Relaxed point defects in Y2SeS2 (Immm)

Each is one defect in a periodic cell, named by the atoms that it adds and removes. Nearby atoms may have rearranged, and its site needn't be the most stable one. Unless it was free, the lattice is the bulk crystal's, which may come from another functional.

One S vacancy (S19Se10Y20, charge +2), loosely relaxed in r2SCAN+rVV10:
49
Lattice="-4.0202 10.7404 0 -6.0303 -8.0553 -6.3184 -10.0505 -2.6851 6.3184" pbc="T T T"
Y -10.202 2.681 -4.49
Y -6.034 -2.701 -4.36
Y -10.037 -2.711 -4.3
S -10.02 -5.383 -3.87
S -5.907 -5.456 -3.773
S -9.902 0.066 -3.815
S -6.17 0.09 -3.815
S -7.995 -2.806 -2.456
S -4.058 -2.568 -2.478
S -12.023 2.644 -2.51
S -12.049 -8.062 -2.416
S -12.003 -2.684 -2.437
Y -16.083 -0.006 -2.097
Y -12.002 -0.013 -2.077
Y -4.074 0.099 -2.076
Y -8.022 -5.471 -2.009
Y -12.038 -5.371 -2.036
Y -8.038 -0.301 -1.914
Y -8.051 5.679 -1.883
Se -14.016 0.008 -0.064
Se -2.068 0.011 -0.057
Se -14.075 -5.352 -0.009
Se -10.045 -5.424 0.008
Se -18.098 0.002 0.016
Se -10.023 0.096 0.008
Se -6.047 0.099 0.003
Se -10.039 5.272 0.038
Se -6.031 5.335 0.032
Se -2.02 5.341 -0.011
Y -15.93 0.026 1.824
Y -12.057 -5.37 1.997
Y -12.017 0.016 2.032
Y -4.062 -0.007 2.041
Y -8.035 0.02 2.087
Y -12.072 5.36 2.057
Y -8.034 5.352 2.099
S -12.091 -2.675 2.413
S -8.049 -2.68 2.42
S -12.085 2.689 2.446
S -8.018 8.046 2.424
S -16.23 2.621 2.541
S -8.03 2.686 2.464
S -14.105 0.04 3.805
S -10.058 0 3.895
S -14.112 5.37 3.868
S -10.062 5.372 3.9
Y -10.069 -2.683 4.216
Y -14.097 2.702 4.276
Y -10.06 2.693 4.268

One S vacancy (S19Se10Y20, charge +1, atomic moments summing to 0.4 μB), loosely relaxed in r2SCAN+rVV10:
49
Lattice="-4.0202 10.7404 0 -6.0303 -8.0553 -6.3184 -10.0505 -2.6851 6.3184" pbc="T T T"
Y -10.087 2.683 -4.371
Y -10.045 -2.696 -4.289
Y -6.035 -2.69 -4.314
S -10.035 -5.372 -3.869
S -9.993 0.027 -3.85
S -6.087 0.034 -3.85
S -5.977 -5.4 -3.827
S -12.024 2.674 -2.476
S -12.049 -8.061 -2.444
S -12.033 -2.683 -2.438
S -8.02 -2.705 -2.432
S -4.037 -2.663 -2.445
Y -16.083 -0.005 -2.075
Y -12.049 -0.001 -2.057
Y -4.036 0.036 -2.054
Y -12.051 -5.373 -2.035
Y -8.03 -5.405 -2.026
Y -8.038 -0.108 -2.005
Y -8.043 5.49 -1.982
Se -14.074 -5.372 0.002
Se -10.047 -5.407 0.001
Se -18.094 0.008 -0.019
Se -14.071 -0.002 -0.017
Se -2.011 0.016 -0.016
Se -10.039 0.084 -0.009
Se -6.039 0.09 -0.005
Se -10.037 5.286 0.01
Se -6.036 5.322 0.01
Se -2.016 5.355 -0.003
Y -16.04 0.009 1.945
Y -12.054 -5.372 2.019
Y -12.05 0.01 2.031
Y -4.026 -0.001 2.034
Y -12.064 5.364 2.042
Y -8.04 0.014 2.055
Y -8.038 5.362 2.067
S -12.082 -2.681 2.42
S -8.046 -2.68 2.416
S -12.075 2.688 2.447
S -8.029 8.055 2.421
S -16.15 2.655 2.485
S -8.036 2.69 2.457
S -14.102 0.009 3.842
S -10.059 -0.004 3.875
S -14.084 5.363 3.872
S -10.057 5.367 3.885
Y -10.056 -2.686 4.241
Y -14.083 2.688 4.279
Y -10.056 2.685 4.277

One Se vacancy (S20Se9Y20, charge +2), loosely relaxed in r2SCAN+rVV10:
49
Lattice="-4.0202 10.7404 0 -6.0303 -8.0553 -6.3184 -10.0505 -2.6851 6.3184" pbc="T T T"
Y -6.023 -2.691 -4.273
Y -10.016 -2.631 -4.31
Y -10.04 2.688 -4.285
S -10.144 -5.368 -3.98
S -10.05 0.017 -3.877
S -6.029 -0.025 -3.867
S -6.03 -5.37 -3.753
S -12.054 -8.074 -2.452
S -8.049 -2.701 -2.436
S -4.006 -2.71 -2.427
S -12.074 2.717 -2.44
S -8.012 2.705 -2.439
S -11.959 -2.689 -2.35
Y -8.244 -5.366 -2.235
Y -7.838 5.363 -2.234
Y -12.089 -5.425 -2.021
Y -16.086 -0.005 -2.043
Y -12.037 0.046 -2.01
Y -8.039 0.011 -2.033
Y -4.012 0.005 -2.029
Se -14.076 -5.351 -0.007
Se -9.98 -5.362 -0.004
Se -18.087 -0.002 -0.004
Se -14.066 -0.031 -0.024
Se -10.04 0.047 0.003
Se -6.034 -0.049 -0.013
Se -2.008 0.027 0.013
Se -6.094 5.361 -0.009
Y -12.087 -5.322 2.018
Y -16.056 -0.058 1.997
Y -12.062 -0.006 2.019
Y -8.036 -0.013 2.023
Y -4.036 -0.049 2
Y -12.258 5.377 2.222
Y -7.828 5.364 2.224
S -15.991 2.684 2.338
S -12.057 -2.676 2.443
S -8.062 -2.706 2.429
S -12.068 2.71 2.415
S -8.026 2.698 2.424
S -8.02 8.021 2.431
S -10.045 5.368 3.739
S -14.067 -0.009 3.865
S -10.046 0.022 3.858
S -14.153 5.368 3.969
Y -10.068 -2.63 4.312
Y -14.036 2.636 4.29
Y -10.051 2.688 4.262
Se -12.048 2.666 6.314

One Se vacancy (S20Se9Y20, charge +1, atomic moments summing to 0.4 μB), loosely relaxed in r2SCAN+rVV10:
49
Lattice="-4.0202 10.7404 0 -6.0303 -8.0553 -6.3184 -10.0505 -2.6851 6.3184" pbc="T T T"
Y -10.025 -2.663 -4.295
Y -6.022 -2.692 -4.271
Y -10.042 2.685 -4.281
S -10.061 -5.376 -3.894
S -10.047 0.005 -3.882
S -6.029 -0.016 -3.868
S -6.029 -5.372 -3.802
S -12.057 -8.063 -2.448
S -12.044 -2.682 -2.435
S -8.042 -2.69 -2.43
S -4.011 -2.694 -2.423
S -12.065 2.703 -2.441
S -8.022 2.696 -2.44
Y -8.122 -5.365 -2.1
Y -7.96 5.37 -2.1
Y -12.08 -5.394 -2.035
Y -16.083 -0.002 -2.048
Y -12.048 0.025 -2.03
Y -8.041 0.008 -2.033
Y -4.012 0.006 -2.032
Se -14.074 -5.358 -0.007
Se -10.031 -5.353 -0.006
Se -18.088 -0.001 -0.005
Se -14.069 -0.029 -0.019
Se -10.047 0.024 -0.001
Se -6.028 -0.024 -0.01
Se -2.005 0.026 0.007
Se -6.043 5.351 -0.006
Y -12.077 -5.349 2.03
Y -16.067 -0.033 2.016
Y -12.063 -0.008 2.022
Y -8.033 -0.01 2.023
Y -4.026 -0.027 2.019
Y -12.135 5.369 2.089
Y -7.952 5.364 2.089
S -12.059 -2.684 2.442
S -8.052 -2.698 2.428
S -16.071 2.681 2.425
S -12.062 2.692 2.412
S -8.032 2.689 2.418
S -8.03 8.036 2.431
S -10.045 5.37 3.79
S -14.065 -0.002 3.867
S -10.046 0.014 3.858
S -14.074 5.372 3.883
Y -10.057 -2.654 4.292
Y -14.047 2.662 4.278
Y -10.052 2.69 4.26
Se -12.05 2.671 6.315

One Y vacancy (S20Se10Y19, charge -3), loosely relaxed in r2SCAN+rVV10:
49
Lattice="-4.0202 10.7404 0 -6.0303 -8.0553 -6.3184 -10.0505 -2.6851 6.3184" pbc="T T T"
Y -6.036 -2.752 -4.228
Y -10.049 -2.598 -4.234
S -6.029 -5.367 -3.88
S -10.07 -5.338 -3.899
S -10.057 0.01 -3.881
S -6.024 -0.026 -3.896
S -12.071 -8.047 -2.481
S -12.098 -2.688 -2.429
S -8.04 -2.692 -2.408
S -3.986 -2.69 -2.44
S -12.25 2.693 -2.274
S -7.846 2.685 -2.275
Y -12.049 -5.368 -2.053
Y -7.997 -5.436 -2.123
Y -12.015 0.091 -2.107
Y -8.083 0.065 -2.113
Y -8.083 5.288 -2.118
Y -16.094 0.017 -2.01
Y -4.008 0.001 -2.014
Se -14.069 -5.36 -0.005
Se -10.056 -5.304 -0.003
Se -14.053 -0.062 -0.003
Se -6.044 -0.065 -0.002
Se -18.022 -0.018 -0.032
Se -10.053 -0.002 -0.002
Se -2.071 0.028 -0.033
Se -10.052 5.369 -0.004
Se -6.024 5.415 -0.003
Se -2.01 5.359 -0.003
Y -12.055 -5.35 2.043
Y -16.174 -0.019 2.035
Y -12.066 -0.021 2.009
Y -8.031 -0.028 2.004
Y -3.917 0.008 2.03
Y -12.063 5.384 2.02
Y -8.027 5.374 2.017
S -16.06 2.704 2.412
S -12.064 2.689 2.44
S -8.05 2.673 2.435
S -8.05 8.043 2.418
S -12.025 -2.681 2.463
S -8.071 -2.694 2.463
S -14.054 0.005 3.839
S -10.044 5.364 3.85
S -10.045 0.007 3.865
S -14.058 5.369 3.875
Y -14.086 2.672 4.283
Y -10.056 2.681 4.284
Y -10.049 -2.673 4.451

One Y vacancy (S20Se10Y19, charge -2, atomic moments summing to 0.6 μB), loosely relaxed in r2SCAN+rVV10:
49
Lattice="-4.0202 10.7404 0 -6.0303 -8.0553 -6.3184 -10.0505 -2.6851 6.3184" pbc="T T T"
Y -6.041 -2.754 -4.237
Y -10.052 -2.608 -4.249
S -6.029 -5.383 -3.884
S -10.062 -5.346 -3.889
S -10.061 0.012 -3.873
S -6.022 -0.023 -3.9
S -12.059 -8.054 -2.48
S -12.092 -2.701 -2.429
S -8.049 -2.671 -2.412
S -3.988 -2.67 -2.439
S -12.214 2.691 -2.287
S -7.869 2.704 -2.282
Y -12.059 -5.376 -2.056
Y -7.985 -5.386 -2.113
Y -12.016 0.038 -2.102
Y -8.082 0.061 -2.105
Y -8.092 5.335 -2.105
Y -16.09 0.01 -2.027
Y -4.012 0.018 -2.024
Se -14.068 -5.353 0.002
Se -10.041 -5.354 -0.022
Se -18.032 -0.071 -0.015
Se -14.046 0.001 -0.01
Se -10.054 -0.005 -0.005
Se -6.056 -0.045 -0.008
Se -2.062 0.004 -0.014
Se -10.055 5.383 0.008
Se -6.031 5.384 -0.014
Y -12.05 -5.357 2.044
Y -16.159 -0.013 2.034
Y -12.055 -0.013 2.023
Y -8.042 -0.022 2.016
Y -3.946 0.007 2.014
Y -12.063 5.381 2.029
Y -8.03 5.368 2.017
S -16.069 2.698 2.42
S -12.056 2.69 2.438
S -8.053 2.677 2.429
S -8.048 8.049 2.417
S -12.03 -2.682 2.46
S -8.071 -2.692 2.461
S -14.058 0.015 3.842
S -10.043 -0.001 3.883
S -14.06 5.368 3.879
S -10.042 5.363 3.857
Y -14.078 2.68 4.277
Y -10.052 2.68 4.29
Y -10.052 -2.683 4.424
Se -12.06 2.681 6.316

One interstitial S atom (S21Se10Y20, charge -2), relaxed in r2SCAN+rVV10:
51
Lattice="-4.0202 10.7404 0 -6.0303 -8.0553 -6.3184 -10.0505 -2.6851 6.3184" pbc="T T T"
Se -8.035 -2.704 -6.299
Y -10.215 -2.567 -4.394
Y -6.048 -2.696 -4.232
Y -10.037 2.696 -4.228
S -5.986 -5.364 -3.792
S -10.053 -5.336 -3.794
S -5.966 -0.017 -3.837
S -9.677 0.087 -3.816
S -8.071 -2.679 -2.451
Y -12.08 -0.032 -2.513
S -7.995 2.691 -2.47
S -12.142 -8.006 -2.371
S -3.994 -2.7 -2.393
S -12.06 2.679 -2.424
S -12.071 -2.701 -2.306
Y -12.078 -5.336 -2.008
Y -8.039 -5.334 -2.013
Y -3.981 -0.001 -2
Y -16.167 0.015 -1.935
Y -7.957 -0.001 -1.925
Y -7.959 5.326 -1.933
Se -14.058 0.003 -0.059
Se -5.989 4.309 -0.11
Se -14.087 -5.392 0.049
Se -10.041 -5.416 0.046
Se -10.044 0.014 -0.047
Se -2.021 0.163 0.043
Se -10.047 5.388 0.02
Se -18.145 0.064 0.053
Se -5.978 0.063 0.064
S -6.048 7.22 1.141
Y -12.038 0.001 1.929
Y -7.893 5.483 1.939
Y -16.039 -0.027 2.025
Y -12.052 -5.394 2.071
Y -8.075 0.035 2.055
Y -4.064 0.058 2.122
Y -12.037 5.377 2.083
S -12.05 -2.704 2.442
S -8.115 -2.676 2.48
S -16.066 2.673 2.465
S -12.081 2.684 2.474
S -8.061 2.708 2.482
S -8.443 8.173 2.482
S -13.996 -0.038 3.792
S -10.087 0.013 3.87
S -14.076 5.35 3.931
S -10.021 5.383 3.874
Y -10.089 -2.673 4.319
Y -14.1 2.621 4.35
Y -10.054 2.718 4.295

One interstitial S atom (S21Se10Y20, charge -1, atomic moments summing to 0.7 μB), relaxed in r2SCAN+rVV10:
51
Lattice="-4.0202 10.7404 0 -6.0303 -8.0553 -6.3184 -10.0505 -2.6851 6.3184" pbc="T T T"
Se -8.056 -2.682 -6.278
Y -10.196 -2.65 -4.404
Y -6.051 -2.68 -4.235
Y -10.05 2.732 -4.248
S -6.035 0.021 -3.855
S -10.024 -5.356 -3.779
S -5.95 -5.338 -3.751
S -10.046 0.051 -3.815
S -8.12 -2.651 -2.486
S -8.055 2.695 -2.457
S -12.064 -8.028 -2.399
S -12.059 -2.649 -2.441
S -4.036 -2.636 -2.437
S -12.051 2.729 -2.403
Y -12.061 -5.337 -1.993
Y -8.013 -5.311 -1.996
Y -16.078 0.012 -2.01
Y -12.06 0.043 -2.01
Y -8.042 0.021 -2.017
Y -4.022 0.033 -2.016
Y -7.892 5.404 -1.839
Se -14.076 -5.333 0.042
Se -10.044 -5.349 0.046
Se -18.088 0.04 0.027
Se -14.07 0.039 0.03
Se -10.045 0.035 0.031
Se -6.03 -0.005 0.036
Se -2.014 0.075 0.031
Se -6.016 3.971 0.033
Se -10.031 5.425 0.042
S -6.043 6.661 0.044
Y -7.898 5.403 1.922
Y -12.059 -5.339 2.082
Y -16.081 0.025 2.07
Y -8.041 0.037 2.079
Y -4.018 0.038 2.082
Y -12.056 0.056 2.067
Y -12.035 5.38 2.081
S -8.04 -2.657 2.473
S -12.054 -2.647 2.466
S -16.08 2.716 2.517
S -8.074 2.696 2.53
S -8.054 8.108 2.505
S -12.14 2.722 2.56
S -9.97 5.401 3.841
S -14.045 0.011 3.859
S -10.054 0.037 3.913
S -14.046 5.422 3.888
Y -10.05 -2.653 4.311
Y -10.078 2.739 4.325
Y -14.213 2.721 4.478

One interstitial Se atom (S20Se11Y20, charge -2), relaxed in r2SCAN+rVV10:
51
Lattice="-4.0202 10.7404 0 -6.0303 -8.0553 -6.3184 -10.0505 -2.6851 6.3184" pbc="T T T"
Se -8.049 -2.689 -6.283
Y -10.258 -2.659 -4.467
Y -6.064 -2.694 -4.238
Y -10.054 2.734 -4.238
S -6.037 0.017 -3.858
S -10.029 -5.365 -3.765
S -10.034 0.058 -3.795
S -5.929 -5.341 -3.734
S -8.139 -2.656 -2.508
S -4.04 -2.63 -2.476
S -8.055 2.686 -2.454
S -12.066 -8.033 -2.393
S -12.061 -2.654 -2.43
S -12.054 2.726 -2.394
Y -12.062 -5.335 -1.998
Y -8.003 -5.305 -2.003
Y -16.082 0 -2.005
Y -12.056 0.034 -2.017
Y -8.035 0.01 -2.013
Y -4.023 0.026 -2.014
Y -7.831 5.4 -1.774
Se -10.04 -5.356 0.039
Se -14.079 -5.334 0.036
Se -6.025 -0.186 0.036
Se -18.094 0.032 0.032
Se -14.07 0.036 0.034
Se -10.044 0.039 0.037
Se -2.016 0.246 0.032
Se -6.006 3.82 0.033
Se -10.04 5.421 0.043
Se -6.052 6.975 0.041
Y -7.837 5.398 1.858
Y -12.057 -5.347 2.076
Y -16.083 0.026 2.085
Y -8.031 0.037 2.076
Y -4.018 0.035 2.081
Y -12.059 0.064 2.074
Y -12.026 5.371 2.077
S -8.041 -2.661 2.48
S -12.053 -2.646 2.462
S -16.079 2.713 2.508
S -8.072 2.69 2.532
S -8.063 8.113 2.538
S -12.153 2.719 2.569
S -9.958 5.398 3.826
S -14.047 0.003 3.851
S -10.048 0.035 3.909
S -14.037 5.428 3.864
Y -10.058 -2.66 4.312
Y -10.085 2.743 4.318
Y -14.273 2.716 4.539

One interstitial Se atom (S20Se11Y20, charge -1, atomic moments summing to 0.7 μB), relaxed in r2SCAN+rVV10:
51
Lattice="-4.0202 10.7404 0 -6.0303 -8.0553 -6.3184 -10.0505 -2.6851 6.3184" pbc="T T T"
Se -8.055 -2.682 -6.284
Y -10.179 -2.656 -4.384
Y -6.058 -2.68 -4.244
Y -10.052 2.724 -4.241
S -6.038 0.021 -3.852
S -10.025 -5.361 -3.781
S -5.957 -5.342 -3.767
S -10.037 0.049 -3.795
S -8.112 -2.654 -2.477
S -4.044 -2.635 -2.464
S -8.052 2.695 -2.451
S -12.065 -8.029 -2.391
S -12.06 -2.653 -2.433
S -12.051 2.723 -2.395
Y -12.062 -5.339 -1.996
Y -8.011 -5.316 -2
Y -16.086 0.011 -1.998
Y -12.057 0.037 -1.999
Y -8.038 0.02 -2.006
Y -4.021 0.027 -2.018
Y -7.911 5.4 -1.86
Se -14.079 -5.335 0.036
Se -10.041 -5.349 0.038
Se -18.096 0.032 0.033
Se -14.07 0.031 0.036
Se -10.043 0.031 0.04
Se -6.025 -0.014 0.04
Se -2.014 0.075 0.033
Se -6.013 4.004 0.034
Se -10.034 5.424 0.04
Se -6.047 6.795 0.04
Y -7.914 5.398 1.939
Y -12.058 -5.341 2.069
Y -16.082 0.023 2.071
Y -12.054 0.049 2.071
Y -8.038 0.032 2.083
Y -4.018 0.032 2.09
Y -12.031 5.38 2.072
S -12.054 -2.651 2.464
S -8.037 -2.659 2.474
S -16.08 2.713 2.507
S -12.131 2.717 2.543
S -8.073 2.693 2.526
S -8.063 8.108 2.53
S -9.979 5.399 3.849
S -14.046 0.006 3.86
S -10.052 0.033 3.917
S -14.037 5.422 3.867
Y -10.051 -2.657 4.308
Y -10.079 2.735 4.32
Y -14.195 2.716 4.454

One interstitial Se atom (S20Se11Y20, charge -3, atomic moments summing to 0.6 μB), loosely relaxed in r2SCAN+rVV10:
51
Lattice="-4.0202 10.7404 0 -6.0303 -8.0553 -6.3184 -10.0505 -2.6851 6.3184" pbc="T T T"
Se -8.044 -2.685 -6.286
Y -10.283 -2.66 -4.508
Y -6.078 -2.698 -4.261
Y -10.051 2.743 -4.229
S -6.036 0.023 -3.86
S -10.021 -5.37 -3.76
S -10.034 0.065 -3.8
S -5.934 -5.34 -3.744
S -8.135 -2.656 -2.5
S -4.047 -2.626 -2.483
S -12.066 -8.032 -2.389
S -12.06 -2.65 -2.424
S -12.053 2.721 -2.388
S -8.056 2.679 -2.447
Y -12.063 -5.318 -1.995
Y -7.991 -5.299 -1.982
Y -16.08 -0.01 -2.008
Y -12.057 0.017 -2.025
Y -8.038 0.001 -2.018
Y -4.023 0.016 -2.015
Y -7.807 5.403 -1.736
Se -14.069 -5.335 0.035
Se -10.05 -5.35 0.038
Se -6.025 -0.177 0.039
Se -18.094 0.032 0.034
Se -14.07 0.031 0.036
Se -10.045 0.031 0.038
Se -2.014 0.238 0.033
Se -6.011 3.815 0.035
Se -10.045 5.426 0.042
Se -6.048 6.983 0.039
Y -7.813 5.394 1.816
Y -12.056 -5.363 2.07
Y -16.083 0.043 2.097
Y -8.032 0.044 2.08
Y -4.016 0.043 2.086
Y -12.059 0.07 2.08
Y -12.013 5.363 2.056
S -8.042 -2.657 2.477
S -12.053 -2.648 2.46
S -16.08 2.71 2.498
S -8.079 2.682 2.536
S -8.065 8.121 2.534
S -12.146 2.715 2.553
S -9.965 5.4 3.841
S -14.044 -0.006 3.856
S -10.047 0.032 3.913
S -14.031 5.433 3.858
Y -10.058 -2.669 4.31
Y -10.097 2.752 4.336
Y -14.297 2.72 4.576

One interstitial Y atom (S20Se10Y21, charge +3), loosely relaxed in r2SCAN+rVV10:
51
Lattice="-4.0202 10.7404 0 -6.0303 -8.0553 -6.3184 -10.0505 -2.6851 6.3184" pbc="T T T"
Se -8.038 -2.767 -6.269
Y -6.059 -2.682 -4.251
Y -10.008 2.778 -4.276
Y -9.995 -2.763 -4.193
S -10.175 0.006 -4.158
S -6.033 -0.011 -3.921
S -10.058 -5.37 -3.792
S -6.038 -5.33 -3.809
S -12.069 -8.072 -2.464
S -8.03 2.644 -2.488
S -12.05 2.683 -2.487
S -12.052 -2.681 -2.415
S -8.033 -2.677 -2.379
S -3.89 -2.688 -2.144
Y -16.111 0.017 -2.053
Y -12.062 0.011 -2.072
Y -4.068 0.083 -2.11
Y -8.006 -0.006 -2.048
Y -8.079 5.277 -2.023
Y -12.071 -5.373 -1.94
Y -8.051 -5.396 -1.942
Se -14.068 0.033 -0.084
Se -10.044 0.042 -0.088
Se -18.095 0.072 -0.04
Se -6.027 0.085 -0.033
Se -2.016 0.15 -0.02
Se -6.023 5.216 0.041
Y -6.028 8.053 0.011
Se -14.073 -5.412 0.105
Se -10.05 -5.402 0.102
Se -10.044 5.299 0.057
Y -16.068 0.023 1.963
Y -12.045 0 1.96
Y -8.045 0.006 1.988
Y -12.055 -5.385 2.086
Y -4.077 0.079 2.069
Y -8.083 5.267 2.131
Y -12.032 5.352 2.075
S -7.913 8.051 2.156
S -12.066 -2.694 2.43
S -8.04 -2.706 2.4
S -16.089 2.683 2.505
S -12.05 2.7 2.485
S -8.025 2.656 2.518
S -14.06 0.006 3.811
S -10.059 0.032 3.819
S -10.049 5.392 3.937
Y -10.009 -2.579 4.205
S -14.19 5.379 4.172
Y -14.013 2.611 4.271
Y -10.041 2.68 4.35

One interstitial Y atom (S20Se10Y21, charge +2, atomic moments summing to 0.6 μB), loosely relaxed in r2SCAN+rVV10:
51
Lattice="-4.0202 10.7404 0 -6.0303 -8.0553 -6.3184 -10.0505 -2.6851 6.3184" pbc="T T T"
Se -8.016 -2.78 -6.256
Y -10.008 2.776 -4.287
Y -10.007 -2.755 -4.218
Y -6.034 -2.68 -4.232
S -10.16 0.006 -4.15
S -6.025 -0.006 -3.913
S -10.06 -5.372 -3.802
S -6.039 -5.33 -3.809
S -12.06 -8.063 -2.476
S -8.029 2.644 -2.494
S -12.063 2.685 -2.501
S -12.054 -2.681 -2.42
S -8.043 -2.678 -2.389
S -3.904 -2.695 -2.148
Y -16.093 0.019 -2.073
Y -12.064 0.012 -2.084
Y -8.03 -0.005 -2.066
Y -4.062 0.066 -2.082
Y -8.083 5.277 -2.013
Y -12.063 -5.37 -1.943
Y -8.054 -5.394 -1.944
Se -14.063 0.047 -0.082
Se -10.048 0.029 -0.081
Se -18.077 0.075 -0.04
Se -6.049 0.097 -0.041
Se -1.987 0.179 -0.027
Se -6.05 5.195 0.04
Y -6.028 8.058 0.012
Se -14.071 -5.399 0.099
Se -10.055 -5.418 0.099
Se -10.061 5.298 0.062
Y -16.061 0.026 1.963
Y -12.055 0.003 1.96
Y -8.049 0.004 1.988
Y -4.072 0.062 2.027
Y -12.054 -5.379 2.102
Y -8.088 5.281 2.123
Y -12.047 5.353 2.093
S -7.927 8.054 2.167
S -12.063 -2.686 2.44
S -8.032 -2.705 2.388
S -16.075 2.688 2.522
S -12.056 2.695 2.491
S -8.029 2.655 2.513
S -14.057 -0.002 3.821
S -10.059 0.028 3.823
S -10.055 5.392 3.949
Y -9.997 -2.598 4.214
S -14.182 5.367 4.169
Y -14.011 2.62 4.309
Y -10.04 2.68 4.348

S in place of one Y atom (S21Se10Y19, charge +1), loosely relaxed in r2SCAN+rVV10:
50
Lattice="-4.0202 10.7404 0 -6.0303 -8.0553 -6.3184 -10.0505 -2.6851 6.3184" pbc="T T T"
Y -10.066 -2.95 -4.467
Y -6.045 -2.679 -4.335
S -10 -5.477 -3.866
S -6.074 -5.36 -3.85
S -6.083 0.026 -3.826
S -10.049 0.289 -3.836
S -10.064 2.422 -3.758
S -8.16 -2.641 -2.571
S -11.975 -8.083 -2.461
S -11.943 -2.713 -2.541
S -4.047 -2.632 -2.484
S -11.758 2.647 -2.457
S -8.369 2.679 -2.47
Y -8.112 5.508 -2.083
Y -12.047 -5.425 -2.026
Y -7.99 -5.268 -2.019
Y -8.006 -0.063 -1.951
Y -16.108 -0.022 -2.01
Y -3.988 0.038 -2.032
Y -12.071 -0.13 -1.931
Se -6.073 5.247 -0.076
Se -10.02 -5.452 -0.018
Se -14.061 -5.313 -0.022
Se -18.063 -0.096 0.013
Se -10.036 -0.059 0.038
Se -2.041 -0.08 0.007
Se -14.043 0.082 0.019
Se -6.042 0.061 0.017
Se -10.05 5.44 0.012
Y -3.969 -0.086 1.937
Y -16.125 0.006 1.942
Y -12.055 -5.344 2.021
Y -8.031 5.351 2.024
Y -12.047 -0.01 2.098
Y -8.031 -0.032 2.104
Y -12.06 5.375 2.063
S -16.156 2.685 2.419
S -12.046 2.682 2.411
S -8.007 2.668 2.438
S -12.033 -2.674 2.462
S -8.058 -2.694 2.479
S -7.973 8.027 2.506
S -14.136 0.016 3.846
S -10.04 -0.002 3.924
S -14.087 5.365 3.866
S -10.016 5.356 3.862
Y -14.096 2.696 4.193
Y -10.037 2.683 4.253
Y -10.052 -2.694 4.403
Se -12.082 2.739 6.26

S in place of one Y atom (S21Se10Y19, charge -1), loosely relaxed in r2SCAN+rVV10:
50
Lattice="-4.0202 10.7404 0 -6.0303 -8.0553 -6.3184 -10.0505 -2.6851 6.3184" pbc="T T T"
Y -10.056 -2.818 -4.266
Y -6.038 -2.568 -4.261
S -10.038 2.683 -3.975
S -6.095 0.112 -3.863
S -10.01 -5.482 -3.812
S -6.016 -5.085 -3.79
S -10.086 -0.299 -3.825
S -11.687 2.64 -2.66
S -8.402 2.738 -2.648
S -11.988 -8.114 -2.51
S -12.094 -2.811 -2.4
S -8.051 -2.686 -2.373
S -3.977 -2.569 -2.436
Y -7.958 -5.317 -2.052
Y -12.005 -0.156 -2.072
Y -16.081 -0.03 -2.061
Y -8.126 -0.048 -2.082
Y -4.027 0.094 -2.052
Y -8.097 5.535 -2.052
Y -12.048 -5.468 -2.02
Se -18.031 0.006 -0.074
Se -2.067 0.055 -0.066
Se -10.018 -5.49 -0.006
Se -14.061 -5.345 0.011
Se -14.04 0.102 -0.037
Se -10.06 0.056 0.018
Se -6.068 0.088 -0.032
Se -6.065 5.197 -0.019
Se -10.044 5.326 0.04
Se -2.023 5.35 -0.003
Y -3.943 -0.067 1.915
Y -16.157 0.074 1.916
Y -12.044 -5.315 2.031
Y -12.074 0.02 2.037
Y -8.029 -0.036 2.031
Y -8.029 5.304 2.046
Y -12.067 5.367 2.058
S -8.062 -2.701 2.424
S -12.043 -2.643 2.422
S -7.989 8.004 2.425
S -8.043 2.634 2.464
S -16.121 2.737 2.464
S -12.065 2.695 2.469
S -14.144 0.062 3.808
S -10.046 -0.003 3.868
S -10.037 5.337 3.874
S -14.078 5.385 3.889
Y -14.093 2.711 4.294
Y -10.053 2.659 4.309
Y -10.056 -2.67 4.372

S in place of one Y atom (S21Se10Y19, charge -3), loosely relaxed in r2SCAN+rVV10:
50
Lattice="-4.0202 10.7404 0 -6.0303 -8.0553 -6.3184 -10.0505 -2.6851 6.3184" pbc="T T T"
S -9.181 -0.283 -4.892
Y -10.053 -2.715 -4.308
Y -6.05 -2.718 -4.201
S -10.076 -5.366 -3.89
S -5.937 0.011 -3.901
S -6.048 -5.344 -3.843
S -10.392 0.965 -3.729
S -12.102 -8.003 -2.486
S -12.034 -2.611 -2.472
S -3.996 -2.661 -2.417
S -8.106 -2.646 -2.408
Y -8.198 0.139 -2.322
S -12.388 2.732 -2.153
S -7.731 2.736 -2.166
Y -8.011 -5.4 -2.089
Y -8.094 5.322 -2.103
Y -12.061 -5.343 -2.034
Y -4.02 0.042 -1.985
Y -16.151 0.061 -1.984
Y -12.179 0.115 -1.95
Se -14.066 -5.311 0.008
Se -10.072 -5.233 0.017
Se -6.073 -0.056 -0.034
Se -10.07 -0.048 -0.031
Se -2.078 0.106 -0.003
Se -18.037 0.176 0.01
Se -1.96 5.091 -0.033
Se -10.063 5.394 0.022
Se -6.044 5.497 0
Se -14.118 -0.045 0.064
Y -12.052 0.005 2.034
Y -8.029 0.005 1.953
Y -3.953 0.001 2.027
Y -12.073 5.42 2.043
Y -8.041 5.414 2.027
Y -12.062 -5.306 2.073
Y -16.17 0.026 2.081
S -16.054 2.749 2.438
S -12.059 2.723 2.438
S -8.038 2.718 2.435
S -8.092 -2.662 2.481
S -12.018 -2.646 2.493
S -8.105 8.062 2.461
S -10.023 0.039 3.837
S -14.035 0.052 3.857
S -14.055 5.407 3.903
S -10.055 5.394 3.883
Y -14.07 2.712 4.291
Y -10.045 2.701 4.286
Y -10.06 -2.625 4.48
